Relaxed crystal structures

AlSi6 (R-3m), relaxed in r2SCAN:
{"group": "R-3m", "cell": {"a": 3.792, "c": 36.211}, "sites": [["Al", "3a", 0, 0, 0], ["Si", "6c", 0, 0, 0.0672], ["Si", "6c", 0, 0, 0.178], ["Si", "6c", 0, 0, 0.2436]]}

AlSi6 (I41/amd), relaxed in r2SCAN:
{"group": "I4_1/amd", "origin": 1, "cell": {"a": 3.812, "c": 40.362}, "sites": [["Al", "4a", 0, 0, 0], ["Si", "8e", 0, 0, 0.1419], ["Si", "8e", 0, 0, 0.29], ["Si", "8e", 0, 0, 0.4265]]}

AlSi6 (R-3m), relaxed in r2SCAN:
{"group": "R-3m", "cell": {"a": 11.638, "c": 29.15}, "sites": [["Al", "6c", 0, 0, 0.2055], ["Al", "18h", 0.8908, 0.1092, 0.1494], ["Si", "6c", 0, 0, 0.0393], ["Si", "6c", 0, 0, 0.3775], ["Si", "6c", 0, 0, 0.706], ["Si", "36i", 0.3325, 0.0006, 0.0406], ["Si", "18h", 0.2255, 0.7745, 0.1515], ["Si", "18h", 0.5485, 0.4515, 0.1496], ["Si", "18h", 0.1129, 0.8871, 0.2655], ["Si", "18h", 0.4454, 0.5546, 0.264], ["Si", "18h", 0.7764, 0.2236, 0.267]]}

AlSi6 (Cmmm), relaxed in r2SCAN:
{"group": "Cmmm", "cell": {"a": 3.867, "b": 184.045, "c": 3.859}, "sites": [["Al", "2a", 0, 0, 0], ["Al", "2c", 0.5, 0, 0.5], ["Al", "4i", 0.5, 0.011, 0], ["Al", "4j", 0, 0.0114, 0.5], ["Al", "4i", 0, 0.0229, 0], ["Al", "4j", 0.5, 0.0219, 0.5], ["Si", "4i", 0.5, 0.032, 0], ["Si", "4j", 0.5, 0.0398, 0.5], ["Si", "4j", 0, 0.0472, 0.5], ["Si", "4i", 0, 0.0545, 0], ["Si", "4i", 0.5, 0.0619, 0], ["Si", "4j", 0.5, 0.0693, 0.5], ["Si", "4j", 0, 0.0767, 0.5], ["Si", "4i", 0, 0.084, 0], ["Si", "4i", 0.5, 0.0914, 0], ["Si", "4j", 0.5, 0.0988, 0.5], ["Si", "4j", 0, 0.1062, 0.5], ["Si", "4i", 0, 0.1135, 0], ["Si", "4i", 0.5, 0.1209, 0], ["Si", "4j", 0.5, 0.1283, 0.5], ["Si", "4j", 0, 0.1357, 0.5], ["Si", "4i", 0, 0.143, 0], ["Si", "4i", 0.5, 0.1504, 0], ["Si", "4j", 0.5, 0.1578, 0.5], ["Si", "4j", 0, 0.1652, 0.5], ["Si", "4i", 0, 0.1726, 0], ["Si", "4i", 0.5, 0.1799, 0], ["Si", "4j", 0.5, 0.1873, 0.5], ["Si", "4j", 0, 0.1947, 0.5], ["Si", "4i", 0, 0.2021, 0], ["Si", "4i", 0.5, 0.2094, 0], ["Si", "4j", 0.5, 0.2168, 0.5], ["Si", "4j", 0, 0.2242, 0.5], ["Si", "4i", 0, 0.2316, 0], ["Si", "4i", 0.5, 0.2389, 0], ["Si", "4j", 0.5, 0.2463, 0.5]]}

AlSi6 (C2/c), relaxed in r2SCAN:
{"group": "C2/c", "cell": {"a": 3.839, "b": 132.42, "c": 5.475, "beta": 90.2}, "sites": [["Al", "4a", 0, 0, 0], ["Al", "4e", 0, 0.4886, 0.25], ["Al", "4e", 0, 0.5113, 0.25], ["Al", "8f", 0.0249, 0.0227, 0.4942], ["Si", "8f", 0.2483, 0.0397, 0.6224], ["Si", "8f", 0.2491, 0.4459, 0.6269], ["Si", "8f", 0.2497, 0.0685, 0.6252], ["Si", "8f", 0.2497, 0.0976, 0.6249], ["Si", "8f", 0.2497, 0.1266, 0.6249], ["Si", "8f", 0.2497, 0.1556, 0.6249], ["Si", "8f", 0.2497, 0.1847, 0.6249], ["Si", "8f", 0.2497, 0.2137, 0.6249], ["Si", "8f", 0.2497, 0.2427, 0.6249], ["Si", "8f", 0.2497, 0.2718, 0.6249], ["Si", "8f", 0.2497, 0.3008, 0.6249], ["Si", "8f", 0.2497, 0.3298, 0.6249], ["Si", "8f", 0.2497, 0.3589, 0.6249], ["Si", "8f", 0.2497, 0.3879, 0.6249], ["Si", "8f", 0.2497, 0.417, 0.625]]}

AlSi6 (C2/c), relaxed in r2SCAN:
{"group": "C2/c", "cell": {"a": 3.862, "b": 185.226, "c": 3.859, "beta": 90.15}, "sites": [["Al", "4c", 0.25, 0.25, 0], ["Al", "8f", 0.7484, 0.2388, 0.0011], ["Al", "8f", 0.2478, 0.2278, -0.0056], ["Si", "4e", 0, 0.0037, 0.25], ["Si", "4e", 0.5, 0.011, 0.25], ["Si", "4e", 0.5, 0.0183, 0.75], ["Si", "4e", 0, 0.0257, 0.75], ["Si", "4e", 0, 0.033, 0.25], ["Si", "4e", 0.5, 0.0403, 0.25], ["Si", "4e", 0.5, 0.0477, 0.75], ["Si", "4e", 0, 0.055, 0.75], ["Si", "4e", 0, 0.0623, 0.25], ["Si", "4e", 0.5, 0.0697, 0.25], ["Si", "4e", 0.5, 0.077, 0.75], ["Si", "4e", 0, 0.0843, 0.75], ["Si", "4e", 0, 0.0917, 0.25], ["Si", "4e", 0.5, 0.099, 0.25], ["Si", "4e", 0.5, 0.1063, 0.75], ["Si", "4e", 0, 0.1137, 0.75], ["Si", "4e", 0, 0.121, 0.25], ["Si", "4e", 0.5, 0.1283, 0.25], ["Si", "4e", 0.5, 0.1357, 0.75], ["Si", "4e", 0, 0.143, 0.75], ["Si", "4e", 0, 0.1503, 0.25], ["Si", "4e", 0.5, 0.1577, 0.25], ["Si", "4e", 0.5, 0.165, 0.75], ["Si", "4e", 0, 0.1723, 0.75], ["Si", "4e", 0, 0.1797, 0.25], ["Si", "4e", 0.5, 0.187, 0.25], ["Si", "4e", 0.5, 0.1943, 0.75], ["Si", "4e", 0, 0.2017, 0.75], ["Si", "4e", 0, 0.2091, 0.25], ["Si", "4e", 0.5, 0.2164, 0.25]]}

AlSi6 (Amm2), relaxed in r2SCAN:
{"group": "Amm2", "cell": {"a": 3.853, "b": 3.86, "c": 202.244}, "sites": [["Al", "2a", 0, 0.5, 0.4409], ["Al", "2a", 0, 0, 0.4509], ["Al", "2b", 0.5, 0.5, 0.4506], ["Al", "2a", 0, 0.5, 0.4611], ["Al", "2b", 0.5, 0, 0.4608], ["Al", "2a", 0, 0, 0.4713], ["Al", "2b", 0.5, 0.5, 0.4711], ["Al", "2a", 0, 0.5, 0.4814], ["Al", "2b", 0.5, 0, 0.4816], ["Al", "2a", 0, 0, 0.4923], ["Al", "2b", 0.5, 0.5, 0.4913], ["Si", "2a", 0, 0, 0.0006], ["Si", "2b", 0.5, 0, 0.0077], ["Si", "2b", 0.5, 0.5, 0.0144], ["Si", "2a", 0, 0.5, 0.0211], ["Si", "2a", 0, 0, 0.0278], ["Si", "2b", 0.5, 0, 0.0346], ["Si", "2b", 0.5, 0.5, 0.0413], ["Si", "2a", 0, 0.5, 0.048], ["Si", "2a", 0, 0, 0.0547], ["Si", "2b", 0.5, 0, 0.0615], ["Si", "2b", 0.5, 0.5, 0.0682], ["Si", "2a", 0, 0.5, 0.0749], ["Si", "2a", 0, 0, 0.0816], ["Si", "2b", 0.5, 0, 0.0883], ["Si", "2b", 0.5, 0.5, 0.0951], ["Si", "2a", 0, 0.5, 0.1018], ["Si", "2a", 0, 0, 0.1085], ["Si", "2b", 0.5, 0, 0.1152], ["Si", "2b", 0.5, 0.5, 0.1219], ["Si", "2a", 0, 0.5, 0.1287], ["Si", "2a", 0, 0, 0.1354], ["Si", "2b", 0.5, 0, 0.1421], ["Si", "2b", 0.5, 0.5, 0.1488], ["Si", "2a", 0, 0.5, 0.1555], ["Si", "2a", 0, 0, 0.1623], ["Si", "2b", 0.5, 0, 0.169], ["Si", "2b", 0.5, 0.5, 0.1757], ["Si", "2a", 0, 0.5, 0.1824], ["Si", "2a", 0, 0, 0.1891], ["Si", "2b", 0.5, 0, 0.1959], ["Si", "2b", 0.5, 0.5, 0.2026], ["Si", "2a", 0, 0.5, 0.2093], ["Si", "2a", 0, 0, 0.216], ["Si", "2b", 0.5, 0, 0.2228], ["Si", "2b", 0.5, 0.5, 0.2295], ["Si", "2a", 0, 0.5, 0.2362], ["Si", "2a", 0, 0, 0.2429], ["Si", "2b", 0.5, 0, 0.2496], ["Si", "2b", 0.5, 0.5, 0.2564], ["Si", "2a", 0, 0.5, 0.2631], ["Si", "2a", 0, 0, 0.2698], ["Si", "2b", 0.5, 0, 0.2765], ["Si", "2b", 0.5, 0.5, 0.2832], ["Si", "2a", 0, 0.5, 0.29], ["Si", "2a", 0, 0, 0.2967], ["Si", "2b", 0.5, 0, 0.3034], ["Si", "2b", 0.5, 0.5, 0.3101], ["Si", "2a", 0, 0.5, 0.3168], ["Si", "2a", 0, 0, 0.3236], ["Si", "2b", 0.5, 0, 0.3303], ["Si", "2b", 0.5, 0.5, 0.337], ["Si", "2a", 0, 0.5, 0.3437], ["Si", "2a", 0, 0, 0.3504], ["Si", "2b", 0.5, 0, 0.3572], ["Si", "2b", 0.5, 0.5, 0.3639], ["Si", "2a", 0, 0.5, 0.3706], ["Si", "2a", 0, 0, 0.3773], ["Si", "2b", 0.5, 0, 0.3841], ["Si", "2b", 0.5, 0.5, 0.3908], ["Si", "2a", 0, 0.5, 0.3975], ["Si", "2a", 0, 0, 0.4042], ["Si", "2b", 0.5, 0, 0.4109], ["Si", "2b", 0.5, 0.5, 0.4176], ["Si", "2a", 0, 0.5, 0.4244], ["Si", "2a", 0, 0, 0.4314], ["Si", "2b", 0.5, 0, 0.4393]]}

AlSi6 (P-3m1), relaxed in r2SCAN:
{"group": "P-3m1", "cell": {"a": 3.86, "c": 120.743}, "sites": [["Al", "1a", 0, 0, 0], ["Al", "2c", 0, 0, 0.0232], ["Al", "2c", 0, 0, 0.0603], ["Al", "2d", "1/3", "2/3", 0.0117], ["Al", "2d", "1/3", "2/3", 0.0348], ["Al", "2d", "1/3", "2/3", 0.9526], ["Si", "2c", 0, 0, 0.0807], ["Si", "2c", 0, 0, 0.1392], ["Si", "2c", 0, 0, 0.1587], ["Si", "2c", 0, 0, 0.2172], ["Si", "2c", 0, 0, 0.2367], ["Si", "2c", 0, 0, 0.2952], ["Si", "2c", 0, 0, 0.3147], ["Si", "2c", 0, 0, 0.3732], ["Si", "2c", 0, 0, 0.3927], ["Si", "2c", 0, 0, 0.4512], ["Si", "2c", 0, 0, 0.4708], ["Si", "2d", "1/3", "2/3", 0.0871], ["Si", "2d", "1/3", "2/3", 0.1067], ["Si", "2d", "1/3", "2/3", 0.1652], ["Si", "2d", "1/3", "2/3", 0.1847], ["Si", "2d", "1/3", "2/3", 0.2432], ["Si", "2d", "1/3", "2/3", 0.2627], ["Si", "2d", "1/3", "2/3", 0.3212], ["Si", "2d", "1/3", "2/3", 0.3407], ["Si", "2d", "1/3", "2/3", 0.3992], ["Si", "2d", "1/3", "2/3", 0.4187], ["Si", "2d", "1/3", "2/3", 0.4772], ["Si", "2d", "1/3", "2/3", 0.4968], ["Si", "2d", "1/3", "2/3", 0.5552], ["Si", "2d", "1/3", "2/3", 0.5748], ["Si", "2d", "1/3", "2/3", 0.6333], ["Si", "2d", "1/3", "2/3", 0.6528], ["Si", "2d", "1/3", "2/3", 0.7113], ["Si", "2d", "1/3", "2/3", 0.7308], ["Si", "2d", "1/3", "2/3", 0.7893], ["Si", "2d", "1/3", "2/3", 0.8088], ["Si", "2d", "1/3", "2/3", 0.8673], ["Si", "2d", "1/3", "2/3", 0.8868]]}

AlSi6 (R-3m), relaxed in r2SCAN:
{"group": "R-3m", "cell": {"a": 11.74, "c": 28.736}, "sites": [["Al", "6c", 0, 0, 0.2176], ["Al", "18h", 0.1133, 0.8867, 0.2673], ["Si", "6c", 0, 0, 0.0416], ["Si", "6c", 0, 0, 0.3811], ["Si", "6c", 0, 0, 0.6999], ["Si", "36i", 0.3264, -0.0009, 0.0411], ["Si", "18h", 0.2232, 0.7768, 0.1519], ["Si", "18h", 0.5556, 0.4444, 0.1553], ["Si", "18h", 0.8881, 0.1119, 0.1498], ["Si", "18h", 0.447, 0.553, 0.2643], ["Si", "18h", 0.7761, 0.2239, 0.2653]]}

AlSi6 (Pmma), relaxed in r2SCAN:
{"group": "Pmma", "cell": {"a": 3.871, "b": 3.86, "c": 93.119}, "sites": [["Al", "2f", 0.75, 0.5, 0.4461], ["Al", "2f", 0.25, 0.5, 0.4671], ["Al", "2e", 0.75, 0, 0.4669], ["Al", "2e", 0.25, 0, 0.4888], ["Al", "2f", 0.75, 0.5, 0.4893], ["Si", "2e", 0.25, 0, 0.0073], ["Si", "2f", 0.25, 0.5, 0.0219], ["Si", "2f", 0.75, 0.5, 0.0364], ["Si", "2e", 0.75, 0, 0.051], ["Si", "2e", 0.25, 0, 0.0656], ["Si", "2f", 0.25, 0.5, 0.0802], ["Si", "2f", 0.75, 0.5, 0.0947], ["Si", "2e", 0.75, 0, 0.1093], ["Si", "2e", 0.25, 0, 0.1238], ["Si", "2f", 0.25, 0.5, 0.1384], ["Si", "2f", 0.75, 0.5, 0.153], ["Si", "2e", 0.75, 0, 0.1676], ["Si", "2e", 0.25, 0, 0.1821], ["Si", "2f", 0.25, 0.5, 0.1967], ["Si", "2f", 0.75, 0.5, 0.2113], ["Si", "2e", 0.75, 0, 0.2259], ["Si", "2e", 0.25, 0, 0.2404], ["Si", "2f", 0.25, 0.5, 0.255], ["Si", "2f", 0.75, 0.5, 0.2696], ["Si", "2e", 0.75, 0, 0.2841], ["Si", "2e", 0.25, 0, 0.2987], ["Si", "2f", 0.25, 0.5, 0.3133], ["Si", "2f", 0.75, 0.5, 0.3278], ["Si", "2e", 0.75, 0, 0.3424], ["Si", "2e", 0.25, 0, 0.357], ["Si", "2f", 0.25, 0.5, 0.3716], ["Si", "2f", 0.75, 0.5, 0.3861], ["Si", "2e", 0.75, 0, 0.4007], ["Si", "2e", 0.25, 0, 0.4153], ["Si", "2f", 0.25, 0.5, 0.4298]]}

AlSi6 (Pmm2), relaxed in r2SCAN:
{"group": "Pmm2", "cell": {"a": 3.858, "b": 3.87, "c": 101.768}, "sites": [["Al", "1d", 0.5, 0.5, 0.8826], ["Al", "1c", 0.5, 0, 0.9019], ["Al", "1b", 0, 0.5, 0.9016], ["Al", "1a", 0, 0, 0.9218], ["Al", "1d", 0.5, 0.5, 0.9225], ["Al", "1c", 0.5, 0, 0.9422], ["Al", "1b", 0, 0.5, 0.9423], ["Al", "1a", 0, 0, 0.9619], ["Al", "1d", 0.5, 0.5, 0.9628], ["Al", "1c", 0.5, 0, 0.9817], ["Al", "1b", 0, 0.5, 0.9837], ["Si", "1a", 0, 0, 0.0001], ["Si", "1c", 0.5, 0, 0.0142], ["Si", "1d", 0.5, 0.5, 0.0275], ["Si", "1b", 0, 0.5, 0.0409], ["Si", "1a", 0, 0, 0.0542], ["Si", "1c", 0.5, 0, 0.0675], ["Si", "1d", 0.5, 0.5, 0.0808], ["Si", "1b", 0, 0.5, 0.0942], ["Si", "1a", 0, 0, 0.1075], ["Si", "1c", 0.5, 0, 0.1209], ["Si", "1d", 0.5, 0.5, 0.1342], ["Si", "1b", 0, 0.5, 0.1475], ["Si", "1a", 0, 0, 0.1609], ["Si", "1c", 0.5, 0, 0.1742], ["Si", "1d", 0.5, 0.5, 0.1875], ["Si", "1b", 0, 0.5, 0.2009], ["Si", "1a", 0, 0, 0.2142], ["Si", "1c", 0.5, 0, 0.2276], ["Si", "1d", 0.5, 0.5, 0.2409], ["Si", "1b", 0, 0.5, 0.2542], ["Si", "1a", 0, 0, 0.2675], ["Si", "1c", 0.5, 0, 0.2809], ["Si", "1d", 0.5, 0.5, 0.2942], ["Si", "1b", 0, 0.5, 0.3076], ["Si", "1a", 0, 0, 0.3209], ["Si", "1c", 0.5, 0, 0.3343], ["Si", "1d", 0.5, 0.5, 0.3476], ["Si", "1b", 0, 0.5, 0.3609], ["Si", "1a", 0, 0, 0.3742], ["Si", "1c", 0.5, 0, 0.3876], ["Si", "1d", 0.5, 0.5, 0.4009], ["Si", "1b", 0, 0.5, 0.4143], ["Si", "1a", 0, 0, 0.4276], ["Si", "1c", 0.5, 0, 0.441], ["Si", "1d", 0.5, 0.5, 0.4543], ["Si", "1b", 0, 0.5, 0.4676], ["Si", "1a", 0, 0, 0.4809], ["Si", "1c", 0.5, 0, 0.4943], ["Si", "1d", 0.5, 0.5, 0.5076], ["Si", "1b", 0, 0.5, 0.521], ["Si", "1a", 0, 0, 0.5343], ["Si", "1c", 0.5, 0, 0.5477], ["Si", "1d", 0.5, 0.5, 0.561], ["Si", "1b", 0, 0.5, 0.5743], ["Si", "1a", 0, 0, 0.5877], ["Si", "1c", 0.5, 0, 0.601], ["Si", "1d", 0.5, 0.5, 0.6143], ["Si", "1b", 0, 0.5, 0.6277], ["Si", "1a", 0, 0, 0.641], ["Si", "1c", 0.5, 0, 0.6544], ["Si", "1d", 0.5, 0.5, 0.6677], ["Si", "1b", 0, 0.5, 0.681], ["Si", "1a", 0, 0, 0.6944], ["Si", "1c", 0.5, 0, 0.7077], ["Si", "1d", 0.5, 0.5, 0.721], ["Si", "1b", 0, 0.5, 0.7344], ["Si", "1a", 0, 0, 0.7477], ["Si", "1c", 0.5, 0, 0.7611], ["Si", "1d", 0.5, 0.5, 0.7744], ["Si", "1b", 0, 0.5, 0.7877], ["Si", "1a", 0, 0, 0.801], ["Si", "1c", 0.5, 0, 0.8144], ["Si", "1d", 0.5, 0.5, 0.8277], ["Si", "1b", 0, 0.5, 0.8411], ["Si", "1a", 0, 0, 0.8544], ["Si", "1c", 0.5, 0, 0.8677]]}

AlSi6 (Pmm2), no spin, relaxed in r2SCAN:
{"group": "Pmm2", "cell": {"a": 3.859, "b": 3.872, "c": 64.997}, "sites": [["Al", "1d", 0.5, 0.5, 0.8792], ["Al", "1c", 0.5, 0, 0.9091], ["Al", "1b", 0, 0.5, 0.9088], ["Al", "1a", 0, 0, 0.9397], ["Al", "1d", 0.5, 0.5, 0.9415], ["Al", "1c", 0.5, 0, 0.9708], ["Al", "1b", 0, 0.5, 0.9737], ["Si", "1a", 0, 0, -0.0008], ["Si", "1c", 0.5, 0, 0.0213], ["Si", "1d", 0.5, 0.5, 0.0421], ["Si", "1b", 0, 0.5, 0.063], ["Si", "1a", 0, 0, 0.0838], ["Si", "1c", 0.5, 0, 0.1047], ["Si", "1d", 0.5, 0.5, 0.1256], ["Si", "1b", 0, 0.5, 0.1465], ["Si", "1a", 0, 0, 0.1673], ["Si", "1c", 0.5, 0, 0.1882], ["Si", "1d", 0.5, 0.5, 0.2091], ["Si", "1b", 0, 0.5, 0.23], ["Si", "1a", 0, 0, 0.2508], ["Si", "1c", 0.5, 0, 0.2717], ["Si", "1d", 0.5, 0.5, 0.2926], ["Si", "1b", 0, 0.5, 0.3135], ["Si", "1a", 0, 0, 0.3343], ["Si", "1c", 0.5, 0, 0.3552], ["Si", "1d", 0.5, 0.5, 0.3761], ["Si", "1b", 0, 0.5, 0.397], ["Si", "1a", 0, 0, 0.4178], ["Si", "1c", 0.5, 0, 0.4387], ["Si", "1d", 0.5, 0.5, 0.4596], ["Si", "1b", 0, 0.5, 0.4805], ["Si", "1a", 0, 0, 0.5013], ["Si", "1c", 0.5, 0, 0.5223], ["Si", "1d", 0.5, 0.5, 0.5431], ["Si", "1b", 0, 0.5, 0.564], ["Si", "1a", 0, 0, 0.5849], ["Si", "1c", 0.5, 0, 0.6058], ["Si", "1d", 0.5, 0.5, 0.6266], ["Si", "1b", 0, 0.5, 0.6475], ["Si", "1a", 0, 0, 0.6684], ["Si", "1c", 0.5, 0, 0.6893], ["Si", "1d", 0.5, 0.5, 0.7101], ["Si", "1b", 0, 0.5, 0.731], ["Si", "1a", 0, 0, 0.7519], ["Si", "1c", 0.5, 0, 0.7728], ["Si", "1d", 0.5, 0.5, 0.7936], ["Si", "1b", 0, 0.5, 0.8145], ["Si", "1a", 0, 0, 0.8354], ["Si", "1c", 0.5, 0, 0.8562]]}

AlSi6 (Imma), relaxed in r2SCAN:
{"group": "Imma", "cell": {"a": 3.849, "b": 3.866, "c": 113.358}, "sites": [["Al", "4e", 0, 0.25, 0.2232], ["Al", "4e", 0, 0.25, 0.2597], ["Al", "4e", 0, 0.25, 0.7588], ["Si", "4e", 0, 0.25, 0.03], ["Si", "4e", 0, 0.25, 0.0779], ["Si", "4e", 0, 0.25, 0.1259], ["Si", "4e", 0, 0.25, 0.1738], ["Si", "4e", 0, 0.25, 0.3142], ["Si", "4e", 0, 0.25, 0.3621], ["Si", "4e", 0, 0.25, 0.4101], ["Si", "4e", 0, 0.25, 0.458], ["Si", "4e", 0, 0.25, 0.506], ["Si", "4e", 0, 0.25, 0.5539], ["Si", "4e", 0, 0.25, 0.6019], ["Si", "4e", 0, 0.25, 0.6498], ["Si", "4e", 0, 0.25, 0.6979], ["Si", "4e", 0, 0.25, 0.7902], ["Si", "4e", 0, 0.25, 0.8381], ["Si", "4e", 0, 0.25, 0.8861], ["Si", "4e", 0, 0.25, 0.934], ["Si", "4e", 0, 0.25, 0.982]]}
